Relaxed structures from a DFT study of Al on C's site in SiC (P63mc); 4H polytype, hexagonal (h) C site

They can include metastable forms, forms that only their symmetry keeps from distorting, and reference structures, such as a clean host or a free molecule. Many lattices were held, and may come from another functional.

A supercell with the defect (1 Al, 35 C and 36 Si atoms, charge -1), relaxed in r2SCAN:
72
Lattice="9.228 0 0 4.614 7.9917 0 0 0 10.0714" pbc="T T T"
Si 4.615 2.668 0.013
Si 3.083 5.322 0.013
Si 6.147 5.322 0.013
Si 9.229 5.323 0.004
Si 7.689 7.99 0.004
Si 10.769 7.991 0.004
C 1.588 2.69 1.795
C 7.642 2.69 1.795
C 4.615 7.933 1.795
C 4.615 2.662 1.888
C 3.077 5.325 1.888
C 6.153 5.326 1.888
C 9.229 5.322 1.893
C 7.689 7.991 1.893
C 10.77 7.991 1.893
Si 9.229 1.774 2.212
Si 3.073 1.783 2.516
Si 6.157 1.784 2.517
Si 4.615 4.437 2.518
Si 7.684 4.429 2.516
Si 10.774 4.429 2.517
Si 6.142 7.099 2.517
Si 9.229 7.101 2.527
Si 12.316 7.1 2.516
C 3.137 1.773 4.404
C 6.092 1.774 4.406
Al 9.229 1.773 4.4
C 4.615 4.437 4.412
C 7.661 4.49 4.404
C 10.799 4.49 4.406
C 6.183 7.048 4.406
C 12.275 7.049 4.404
C 9.229 7.101 4.414
Si 3.07 0.001 5.024
Si 6.16 0.002 5.024
Si 4.614 2.658 5.028
Si 6.156 5.326 5.028
Si 9.23 5.318 5.024
Si 12.303 5.328 5.028
Si 1.751 2.784 5.152
Si 7.479 2.784 5.152
Si 4.615 7.744 5.152
C 4.614 2.664 6.922
C 3.079 5.325 6.922
C 6.152 5.324 6.922
C 9.229 5.325 6.916
C 7.691 7.989 6.916
C 10.767 7.99 6.916
C 1.584 2.688 7.019
C 7.646 2.688 7.019
C 4.615 7.937 7.019
Si 4.615 0.889 7.55
Si 7.688 6.211 7.55
Si 10.77 6.212 7.55
Si 1.543 0.884 7.554
Si 7.687 0.883 7.554
Si 3.104 3.565 7.586
Si 6.126 3.565 7.586
Si 9.229 3.554 7.554
Si 4.615 6.182 7.586
C 1.545 0.882 9.44
C 4.615 0.888 9.449
C 7.685 0.882 9.44
C 3.108 3.568 9.448
C 6.122 3.567 9.448
C 9.229 3.556 9.44
C 4.615 6.177 9.448
C 7.689 6.212 9.449
C 10.769 6.212 9.449
Si 1.567 2.678 10.022
Si 7.663 2.677 10.022
Si 4.615 7.957 10.022

A supercell with the defect (1 Al, 127 C and 128 Si atoms, charge -1), relaxed in r2SCAN:
256
Lattice="12.304 0 0 6.152 10.6556 0 0 0 20.1428" pbc="T T T"
Si 3.071 0.001 -0.001
Si 6.151 0.001 0.003
Si 9.231 0.001 -0.001
Si 12.303 5.322 -0.001
Si 10.763 7.99 0.003
Si 13.842 7.99 0.003
C 1.587 2.693 1.791
C 10.715 2.694 1.791
C 6.152 10.596 1.79
C 3.071 0.003 1.889
C 6.152 0.001 1.889
C 9.233 0.003 1.889
C 4.618 2.668 1.875
C 7.685 2.668 1.875
C 3.082 5.329 1.875
C 6.152 5.328 1.878
C 9.222 5.329 1.875
C 12.304 5.322 1.889
C 4.615 7.985 1.875
C 7.688 7.985 1.875
C 10.764 7.99 1.889
C 13.843 7.991 1.889
Si 12.304 1.775 2.218
Si 3.078 1.788 2.512
Si 6.153 1.782 2.517
Si 9.227 1.789 2.512
Si 4.617 4.442 2.514
Si 7.689 4.442 2.514
Si 10.756 4.435 2.513
Si 13.853 4.435 2.512
Si 6.153 7.102 2.514
Si 9.223 7.101 2.518
Si 12.304 7.1 2.522
Si 15.386 7.101 2.517
Si 7.681 9.762 2.513
Si 10.763 9.77 2.522
Si 13.846 9.77 2.522
Si 16.929 9.761 2.512
C 3.169 1.781 4.407
C 6.154 1.779 4.412
C 9.139 1.782 4.407
Al 12.307 1.778 4.415
C 4.624 4.446 4.412
C 7.685 4.446 4.412
C 10.722 4.515 4.407
C 13.892 4.518 4.407
C 6.154 7.098 4.412
C 9.228 7.104 4.412
C 12.306 7.106 4.414
C 15.383 7.105 4.412
C 7.733 9.692 4.407
C 16.879 9.689 4.407
C 10.769 9.769 4.414
C 13.842 9.768 4.415
Si 3.071 0.005 5.029
Si 6.153 0.003 5.032
Si 9.235 0.004 5.029
Si 4.649 2.667 5.038
Si 7.658 2.667 5.037
Si 6.154 5.329 5.038
Si 12.305 5.321 5.03
Si 3.095 5.356 5.038
Si 9.212 5.355 5.038
Si 4.601 7.963 5.037
Si 7.705 7.965 5.038
Si 10.764 7.991 5.032
Si 13.845 7.991 5.032
Si 1.769 2.797 5.15
Si 10.538 2.795 5.15
Si 6.151 10.393 5.151
C 3.073 0.002 6.924
C 6.152 0.002 6.925
C 9.232 0.002 6.924
C 4.622 2.67 6.936
C 7.683 2.67 6.936
C 3.085 5.332 6.936
C 6.152 5.328 6.934
C 9.22 5.332 6.936
C 12.305 5.325 6.924
C 4.615 7.983 6.936
C 7.689 7.983 6.936
C 10.765 7.991 6.925
C 13.843 7.991 6.925
C 1.586 2.692 7.026
C 10.718 2.693 7.026
C 6.153 10.6 7.026
Si 12.303 8.879 7.549
Si 1.538 0.887 7.567
Si 4.612 0.891 7.554
Si 7.69 0.89 7.554
Si 10.765 0.887 7.567
Si 3.101 3.566 7.606
Si 6.151 3.552 7.566
Si 9.202 3.567 7.606
Si 12.303 3.552 7.567
Si 4.614 6.215 7.566
Si 7.689 6.215 7.566
Si 10.763 6.213 7.554
Si 13.844 6.213 7.554
Si 6.152 8.849 7.606
Si 9.224 8.878 7.554
Si 15.383 8.879 7.554
C 12.302 8.878 9.447
C 1.538 0.885 9.465
C 4.612 0.888 9.453
C 7.688 0.888 9.453
C 10.762 0.885 9.465
C 3.093 3.561 9.49
C 6.15 3.552 9.461
C 9.206 3.562 9.49
C 12.302 3.552 9.465
C 4.613 6.213 9.461
C 7.687 6.214 9.461
C 10.763 6.213 9.453
C 13.842 6.213 9.453
C 6.15 8.855 9.49
C 9.224 8.877 9.453
C 15.38 8.877 9.453
Si 3.075 -0.001 10.075
Si 6.151 -0.001 10.07
Si 9.227 -0.001 10.075
Si 1.542 2.666 10.077
Si 4.619 2.664 10.088
Si 7.683 2.664 10.088
Si 10.76 2.666 10.077
Si 3.079 5.332 10.088
Si 6.151 5.327 10.08
Si 9.223 5.332 10.088
Si 12.303 5.327 10.075
Si 4.611 7.985 10.088
Si 7.691 7.985 10.088
Si 10.765 7.991 10.07
Si 13.841 7.991 10.07
Si 6.151 10.649 10.077
C 1.539 2.664 11.966
C 4.618 2.661 11.972
C 7.686 2.661 11.972
C 10.765 2.664 11.966
C 6.152 5.328 11.966
C 9.229 5.332 11.971
C 12.304 5.33 11.963
C 15.379 5.332 11.972
C 7.694 7.99 11.971
C 10.767 7.992 11.959
C 13.841 7.992 11.959
C 16.913 7.99 11.972
C 6.152 10.654 11.966
C 9.23 10.654 11.963
C 12.304 10.654 11.959
C 15.378 10.654 11.963
Si 3.077 1.776 12.592
Si 6.153 1.772 12.596
Si 9.228 1.776 12.592
Si 12.305 1.777 12.59
Si 4.615 4.44 12.594
Si 7.691 4.44 12.594
Si 10.767 4.441 12.592
Si 13.842 4.441 12.592
Si 6.153 7.105 12.594
Si 9.232 7.107 12.596
Si 12.305 7.106 12.59
Si 15.377 7.107 12.596
Si 7.692 9.769 12.592
Si 10.768 9.768 12.59
Si 13.841 9.768 12.59
Si 16.918 9.769 12.592
C 3.079 1.777 14.482
C 6.154 1.773 14.484
C 9.23 1.776 14.482
C 12.306 1.778 14.481
C 4.616 4.442 14.484
C 7.692 4.441 14.484
C 10.769 4.443 14.482
C 13.843 4.443 14.482
C 6.154 7.106 14.484
C 9.234 7.108 14.484
C 12.306 7.107 14.482
C 15.378 7.108 14.484
C 7.693 9.77 14.482
C 10.77 9.768 14.482
C 13.842 9.768 14.482
C 16.919 9.77 14.482
Si 0.001 0.001 15.101
Si 3.079 0 15.104
Si 6.153 -0.001 15.109
Si 9.227 0 15.104
Si 1.539 2.665 15.101
Si 4.617 2.662 15.103
Si 7.689 2.662 15.103
Si 10.767 2.665 15.101
Si 6.153 5.329 15.105
Si 9.231 5.331 15.102
Si 12.305 5.331 15.104
Si 15.38 5.331 15.102
Si 7.694 7.993 15.102
Si 10.769 7.993 15.109
Si 13.841 7.993 15.109
Si 16.916 7.993 15.102
C 1.541 2.665 16.982
C 4.618 2.661 16.983
C 7.686 2.661 16.983
C 10.764 2.665 16.982
C 6.152 5.328 16.988
C 9.229 5.333 16.983
C 12.304 5.332 16.986
C 15.38 5.333 16.983
C 7.695 7.99 16.983
C 10.767 7.993 16.994
C 13.841 7.993 16.994
C 16.914 7.99 16.983
C 6.152 10.653 16.982
C 9.231 10.654 16.986
C 12.304 10.654 16.994
C 15.377 10.654 16.986
Si 1.54 0.886 17.61
Si 4.613 0.887 17.624
Si 7.689 0.887 17.624
Si 10.762 0.886 17.61
Si 3.084 3.556 17.604
Si 6.151 3.551 17.618
Si 9.218 3.557 17.604
Si 12.303 3.554 17.61
Si 4.613 6.215 17.618
Si 7.69 6.215 17.619
Si 10.765 6.215 17.624
Si 13.841 6.215 17.624
Si 6.151 8.868 17.604
Si 9.227 8.879 17.624
Si 12.303 8.879 17.629
Si 15.379 8.879 17.624
C 1.539 0.884 19.493
C 4.612 0.887 19.516
C 7.688 0.887 19.516
C 10.761 0.884 19.493
C 3.094 3.561 19.477
C 6.15 3.551 19.506
C 9.206 3.561 19.477
C 12.302 3.554 19.493
C 4.613 6.213 19.507
C 7.687 6.213 19.507
C 10.764 6.213 19.516
C 13.84 6.214 19.516
C 6.15 8.854 19.477
C 9.225 8.878 19.516
C 12.302 8.878 19.521
C 15.378 8.878 19.516
Si 1.562 2.677 20.088
Si 4.615 2.668 20.133
Si 7.687 2.668 20.133
Si 10.74 2.678 20.088
Si 3.08 5.326 20.133
Si 6.151 5.327 20.136
Si 9.222 5.326 20.134
Si 4.616 7.986 20.133
Si 7.686 7.987 20.134
Si 6.151 10.626 20.088

A supercell with the defect (1 Al, 35 C and 36 Si atoms, charge -1), relaxed in HSE06 with r2SCAN's correction to the forces for the k-mesh:
72
Lattice="9.2062 0 0 4.6031 7.9728 0 0 0 10.0483" pbc="T T T"
Si 4.6 2.662 0.015
Si 3.071 5.31 0.015
Si 6.129 5.31 0.015
Si 9.203 5.311 0.005
Si 7.666 7.972 0.005
Si 10.739 7.972 0.005
C 1.584 2.686 1.79
C 7.622 2.685 1.79
C 4.603 7.915 1.79
C 3.066 0.001 1.89
C 6.14 0.001 1.89
C 4.603 2.657 1.886
C 3.068 5.314 1.886
C 6.138 5.315 1.886
C 9.206 5.312 1.89
Si 9.209 1.774 2.198
Si 3.066 1.783 2.512
Si 6.145 1.784 2.513
Si 4.606 4.431 2.514
Si 7.668 4.422 2.512
Si 10.749 4.422 2.513
Si 6.129 7.088 2.513
Si 9.209 7.089 2.523
Si 12.288 7.088 2.512
C 3.134 1.778 4.395
C 6.083 1.779 4.397
Al 9.212 1.777 4.386
C 4.609 4.435 4.403
C 7.649 4.486 4.395
C 10.778 4.487 4.397
C 6.173 7.04 4.397
C 12.251 7.041 4.395
C 9.212 7.093 4.405
Si 3.064 0.007 5.013
Si 6.148 0.008 5.013
Si 4.605 2.658 5.017
Si 6.144 5.319 5.017
Si 9.21 5.31 5.013
Si 12.276 5.321 5.017
Si 1.75 2.784 5.144
Si 7.462 2.784 5.144
Si 4.606 7.729 5.144
C 3.069 0 6.901
C 6.138 0 6.901
C 4.603 2.659 6.907
C 3.071 5.315 6.907
C 6.137 5.314 6.907
C 9.207 5.315 6.901
C 1.581 2.684 7.006
C 7.627 2.684 7.006
C 4.604 7.92 7.006
Si 1.536 0.882 7.537
Si 4.601 0.887 7.534
Si 7.666 0.881 7.537
Si 9.204 3.546 7.537
Si 7.667 6.197 7.534
Si 10.741 6.197 7.534
Si 3.095 3.558 7.57
Si 6.107 3.557 7.57
Si 4.601 6.166 7.57
C 1.534 0.877 9.419
C 4.597 0.883 9.429
C 7.659 0.877 9.419
C 9.2 3.545 9.419
C 3.095 3.557 9.427
C 6.099 3.557 9.427
C 4.597 6.159 9.428
C 7.664 6.195 9.429
C 10.736 6.195 9.429
Si 1.559 2.672 9.997
Si 7.64 2.672 9.997
Si 4.6 7.938 9.997

A supercell with the defect (1 Al, 35 C and 36 Si atoms, charge -1), relaxed in PBEsol with r2SCAN's correction to the forces for the k-mesh:
72
Lattice="9.2371 0 0 4.6185 7.9995 0 0 0 10.0796" pbc="T T T"
Si 4.614 2.67 0.015
Si 3.08 5.327 0.015
Si 6.149 5.327 0.016
Si 9.233 5.328 0.005
Si 7.692 7.998 0.005
Si 10.775 7.998 0.005
C 1.589 2.694 1.799
C 7.647 2.695 1.798
C 4.619 7.94 1.797
C 3.077 0 1.896
C 6.161 0.001 1.896
C 4.618 2.665 1.892
C 3.078 5.332 1.893
C 6.159 5.333 1.892
C 9.237 5.33 1.896
Si 9.239 1.778 2.197
Si 3.076 1.788 2.521
Si 6.165 1.789 2.521
Si 4.621 4.445 2.521
Si 7.695 4.437 2.52
Si 10.784 4.437 2.521
Si 6.15 7.112 2.52
Si 9.24 7.113 2.531
Si 12.33 7.111 2.52
C 3.143 1.781 4.407
C 6.105 1.785 4.409
Al 9.241 1.782 4.402
C 4.624 4.45 4.415
C 7.677 4.504 4.407
C 10.811 4.503 4.41
C 6.197 7.065 4.409
C 9.245 7.118 4.42
C 12.294 7.068 4.407
Si 3.075 0.007 5.029
Si 6.17 0.01 5.029
Si 4.62 2.668 5.033
Si 6.163 5.337 5.033
Si 9.241 5.329 5.029
Si 12.318 5.339 5.033
Si 1.763 2.798 5.163
Si 7.478 2.803 5.163
Si 4.626 7.745 5.163
C 3.08 -0.001 6.922
C 6.159 0.001 6.922
C 4.618 2.667 6.927
C 3.081 5.333 6.927
C 6.159 5.332 6.927
C 9.238 5.333 6.923
C 1.584 2.691 7.029
C 7.655 2.692 7.03
C 4.62 7.948 7.029
Si 1.542 0.884 7.561
Si 4.616 0.89 7.557
Si 7.693 0.884 7.56
Si 3.106 3.569 7.593
Si 6.127 3.57 7.593
Si 9.235 3.557 7.561
Si 4.617 6.185 7.593
Si 7.693 6.218 7.557
Si 10.778 6.219 7.557
C 1.539 0.88 9.449
C 7.685 0.88 9.448
C 9.23 3.557 9.449
C 4.612 0.886 9.458
C 3.104 3.569 9.457
C 6.118 3.568 9.457
C 4.612 6.177 9.457
C 7.689 6.215 9.458
C 10.772 6.215 9.458
Si 1.563 2.68 10.028
Si 7.665 2.68 10.027
Si 4.615 7.964 10.027
